Relaxed surfaces of NaSr3Be3B3O9F4 (R3m)

Miller indices refer to the conventional cell with roughly a = 10.4 Å, c = 8.3 Å. A slab's termination, or an adsorbate's site, needn't be the most stable one. Unless it was free, the lattice is the bulk crystal's, which may come from another functional.

A (10-11) slab (6 B, 6 Be, 8 F, 2 Na, 18 O and 6 Sr atoms), relaxed in r2SCAN with the first 21 atoms held:
46
Lattice="6.6766 0 0 -1.588 6.485 0 0 0 26.4216" pbc="T T F"
O 3.83 0.429 10.902
Be 5.393 0.696 10.872
O -0.495 3.822 10.902
Be -0.607 5.404 10.872
F 4.478 5.707 11.291
B 5.462 2.988 11.717
B 1.603 6.015 11.717
O 5.946 1.712 11.947
O 0.248 6.182 11.947
Sr 1.83 2.333 12.071
O 4.285 3.357 12.316
O 2.242 4.961 12.316
Be 3.805 4.849 12.56
O 4.358 5.553 13.861
F 2.87 1.268 14.117
F 0.549 3.089 14.117
Sr 5.263 1.538 14.49
Sr 0.242 5.478 14.49
B 3.874 4.937 15.001
O 4.594 3.902 15.54
O 2.697 5.39 15.54
O 1.032 1.315 7.917
F 4.671 3.185 7.903
F 1.983 5.294 7.903
Sr 3.425 1.15 8.429
Sr 0.302 3.6 8.429
B 0.437 0.557 8.852
Na 3.69 4.703 9.099
O 5.861 0.894 9.383
O -0.526 5.905 9.383
F 2.345 2.988 9.841
Na 2.02 2.575 15.546
F 0.619 0.789 15.847
Be 4.556 3.428 17.056
Be 2.246 5.24 17.056
O 4.661 1.863 17.16
O 0.701 4.97 17.16
F 2.919 3.72 17.572
B 3.934 0.988 17.923
B 0.024 4.056 17.923
Sr 0.229 0.292 18.047
O 5.365 4.263 18.111
O 2.865 6.225 18.111
Be 2.108 2.687 18.371
O 2.695 1.323 18.455
O 0.644 2.933 18.455

A (11-23) slab (15 B, 15 Be, 20 F, 5 Na, 45 O and 15 Sr atoms), relaxed in r2SCAN with the first 46 atoms held:
115
Lattice="6.6766 0 0 1.588 16.2102 0 0 0 28.718" pbc="T T F"
F 2.137 7.211 11.929
B 5.462 0.394 12.136
Sr 1.83 1.135 12.215
Be 7.658 14.048 12.273
O 5.946 4.834 12.63
F 2.137 10.078 12.621
O 4.285 0.28 12.83
F 6.066 13.927 12.775
Be 5.393 12.405 12.948
O 3.83 12.663 12.874
Sr 1.83 5.143 13.182
Na 3.504 8.425 13.182
B 3.191 13.804 13.287
B 5.462 5.838 13.45
O 3.83 15.007 13.44
O 6.182 7 13.554
O 1.836 13.737 13.563
Be 5.393 15.203 13.624
F 2.87 2.897 13.702
Sr 5.263 2.789 14.15
O 4.285 5.623 14.12
O 6.182 9.524 14.164
O 5.946 11.874 14.329
F 0.549 1.212 14.394
B 5.462 10.606 14.601
Be 6.07 8.05 14.738
Sr 1.83 11.347 14.679
F 0.549 4.08 15.086
O 5.946 15.046 15.094
F 4.478 7.929 15.24
O 2.242 6.665 15.339
O 4.285 10.491 15.295
Be 3.805 6.406 15.413
Na 1.916 2.427 15.647
Sr 1.83 15.355 15.647
B 1.603 7.805 15.751
O 2.242 9.009 15.904
B 5.462 16.05 15.915
O 4.594 1.002 16.019
O 6.925 7.739 16.028
Be 3.805 9.205 16.088
F 2.87 13.109 16.167
O 4.594 3.526 16.628
Sr 5.263 13.001 16.614
O 4.285 15.835 16.585
O 4.358 5.875 16.793
O 1.038 0.454 7.915
Sr 3.364 0.913 8.577
B 0.513 1.507 8.597
F 6.161 15.021 8.73
O 1.309 2.607 8.841
O 5.917 1.398 9.196
Sr 1.801 14.884 9.295
O 1.252 5.305 9.412
O 0.972 7.639 9.403
F 3.502 13.119 9.415
B 7.134 6.408 9.644
Be 1.069 3.801 9.819
Sr 3.259 6.849 9.824
O 7.551 10.803 10.223
F 6.123 3.709 10.327
O 5.876 6.29 10.283
Na 5.198 14.058 10.381
F 3.889 15.878 10.402
Be 5.465 2.223 10.46
O 3.87 2.424 10.539
Sr 3.232 11.218 10.746
B 3.225 3.567 10.926
F 4.271 8.897 11.006
B 7.03 11.793 10.954
O 3.864 4.777 11.071
Be 5.452 4.983 11.071
O 7.726 13 11.108
O 1.878 3.513 11.234
Sr 6.774 8.781 11.316
O 5.806 11.643 11.629
O 7.8 15.529 11.751
O 5.966 1.663 11.908
Sr 6.859 5.362 17.031
B 3.939 4.605 17.116
F 7.177 11.38 17.09
Be 4.557 2.046 17.193
O 4.327 9.082 17.6
F 7.261 14.219 17.588
Be 2.251 0.329 17.935
F 2.94 1.934 17.854
O 2.81 4.515 17.936
O 0.699 0.598 17.965
Na 2.027 12.595 18.004
Sr 6.877 9.247 18.115
B 6.718 1.77 18.247
Be 2.159 3.204 18.231
O 0.691 2.993 18.256
O 5.38 1.689 18.492
B 3.84 10.014 18.478
O 4.28 11.299 18.477
F 1.299 7.031 18.761
Sr 3.712 7.022 18.856
F 5.474 5.426 19.237
O 4.594 13.694 19.201
O 4.427 16.021 19.313
O 2.829 9.626 19.356
Sr 6.912 15.555 19.412
B 3.902 14.797 19.605
Be 4.541 12.226 19.724
F 5.528 8.194 19.922
Be 2.179 10.664 20.221
O 2.67 14.658 20.241
O 7.403 10.813 20.351
Na 6.736 6.559 20.459
F 2.894 12.047 20.588
Be 2.074 13.388 20.745
B 6.663 11.922 20.752
O 5.351 11.808 20.929
O 7.297 13.168 20.857

A (01-12) slab (9 B, 9 Be, 12 F, 3 Na, 27 O and 9 Sr atoms), relaxed in r2SCAN with the first 26 atoms held:
69
Lattice="6.6766 0 0 0 10.5051 0 0 0 26.5047" pbc="T T F"
Na 3.504 0 11.198
O 5.946 3.621 11.503
O 5.946 6.884 11.503
O 6.182 1.299 11.894
O 6.182 9.207 11.894
Sr 1.83 3.191 11.968
Sr 1.83 7.314 11.968
B 5.462 2.452 12.065
B 5.462 8.053 12.065
Be 6.07 0 12.798
O 4.285 2.504 12.767
O 4.285 8.001 12.767
F 2.87 5.253 13
F 4.478 0 13.314
Sr 5.263 5.253 13.461
O 2.242 1.205 13.707
O 2.242 9.3 13.707
B 1.603 0 13.841
Be 3.805 1.439 13.84
Be 3.805 9.066 13.84
O 0.248 0 14.125
F 0.549 3.778 14.068
F 0.549 6.728 14.068
Na 1.916 5.253 15.001
O 4.358 1.632 15.307
O 4.358 8.873 15.307
O 0.898 1.598 7.839
O 0.898 8.907 7.839
B 0.368 2.748 8.312
O 1.172 3.873 8.343
O 1.172 6.632 8.343
B 0.368 7.757 8.312
Sr 3.181 2.249 8.398
Sr 3.181 8.256 8.398
O 5.763 2.749 8.909
O 5.763 7.756 8.909
F 4.201 0 9.011
Be 0.969 5.253 9.049
Sr 0.041 0 9.409
F 6.02 5.253 9.53
Be 5.374 3.835 9.984
Be 5.374 6.67 9.984
O 3.784 4.045 10.068
O 3.784 6.46 10.068
B 3.142 5.253 10.181
F 2.143 1.448 10.442
F 2.143 9.057 10.442
O 1.794 5.253 10.479
Sr 0.405 2.012 15.646
Sr 0.405 8.493 15.646
O 3.763 3.974 15.786
O 3.763 6.531 15.786
B 3.85 2.617 16.104
B 3.85 7.888 16.104
Be 4.463 5.253 16.428
F 1.661 0 16.648
O 5.894 5.253 16.751
O 1.218 4.064 17.103
B 0.516 5.253 17.052
O 1.218 6.441 17.103
Sr 4.077 0 17.206
O 3.245 2.385 17.325
Be 2.702 3.853 17.315
Be 2.702 6.652 17.315
O 3.245 8.12 17.325
F 5.975 1.416 17.72
F 5.975 9.089 17.72
F 3.396 5.253 17.939
Na 0.626 0 18.534
